Relaxed crystal structures

Fe2B7 (Pbam), relaxed in r2SCAN:
{"group": "Pbam", "cell": {"a": 10.579, "b": 16.985, "c": 2.867}, "sites": [["Fe", "4g", 0.0319, 0.2216, 0], ["Fe", "4g", 0.11, 0.9667, 0], ["Fe", "4h", 0.1784, 0.6215, 0.5], ["Fe", "4h", 0.2336, 0.3843, 0.5], ["B", "4g", 0.0573, 0.5537, 0], ["B", "4g", 0.1004, 0.4451, 0], ["B", "4g", 0.1383, 0.838, 0], ["B", "4g", 0.1444, 0.7195, 0], ["B", "4g", 0.2078, 0.1792, 0], ["B", "4g", 0.2116, 0.5223, 0], ["B", "4g", 0.2125, 0.2884, 0], ["B", "4h", 0.0254, 0.3992, 0.5], ["B", "4h", 0.0375, 0.0478, 0.5], ["B", "4h", 0.0445, 0.7008, 0.5], ["B", "4h", 0.0533, 0.8685, 0.5], ["B", "4h", 0.1082, 0.302, 0.5], ["B", "4h", 0.124, 0.1404, 0.5], ["B", "4h", 0.194, 0.0367, 0.5]]}

Mn2FeGa3 (Cmce), relaxed in r2SCAN:
{"group": "Cmce", "cell": {"a": 7.385, "b": 7.688, "c": 11.566}, "sites": [["Mn", "8f", 0, 0.1235, 0.2496], ["Mn", "8f", 0, 0.1298, 0.919], ["Fe", "8f", 0, 0.1214, 0.5811], ["Ga", "8e", 0.25, 0.3739, 0.25], ["Ga", "16g", 0.2495, 0.1239, 0.0833]]}

Tm6Fe2Tl (Immm), relaxed in r2SCAN:
{"group": "Immm", "cell": {"a": 9.468, "b": 9.498, "c": 9.834}, "sites": [["Tm", "8l", 0, 0.2856, 0.2336], ["Tm", "8m", 0.205, 0, 0.1847], ["Tm", "8n", 0.2864, 0.3135, 0], ["Fe", "4g", 0, 0.1195, 0], ["Fe", "4i", 0, 0, 0.3881], ["Tl", "2b", 0, 0.5, 0.5], ["Tl", "2d", 0.5, 0, 0.5]]}
